Relaxed crystal structures

PbO2 (P-3m1), relaxed in rev-vdW-DF2:
{"group": "P-3m1", "cell": {"a": 3.413, "c": 4.445}, "sites": [["Pb", "1a", 0, 0, 0], ["O", "2d", "1/3", "2/3", 0.2383]]}

PdO2 (P-3m1), relaxed in rev-vdW-DF2:
{"group": "P-3m1", "cell": {"a": 3.078, "c": 4.216}, "sites": [["Pd", "1a", 0, 0, 0], ["O", "2d", "1/3", "2/3", 0.2306]]}

CdI2 (P-3m1), relaxed in rev-vdW-DF2:
{"group": "P-3m1", "cell": {"a": 4.262, "c": 6.86}, "sites": [["Cd", "1a", 0, 0, 0], ["I", "2d", "1/3", "2/3", 0.2522]]}

HgF2 (P-3m1), relaxed in rev-vdW-DF2:
{"group": "P-3m1", "cell": {"a": 3.681, "c": 3.919}, "sites": [["Hg", "1a", 0, 0, 0], ["F", "2d", "1/3", "2/3", 0.25]]}

HgF2 (P-3m1), relaxed in r2SCAN+rVV10:
{"group": "P-3m1", "cell": {"a": 3.672, "c": 3.6}, "sites": [["Hg", "1a", 0, 0, 0], ["F", "2d", "1/3", "2/3", 0.2584]]}

SnO2 (P-3m1), relaxed in rev-vdW-DF2:
{"group": "P-3m1", "cell": {"a": 3.218, "c": 4.576}, "sites": [["Sn", "1a", 0, 0, 0], ["O", "2d", "1/3", "2/3", 0.2199]]}
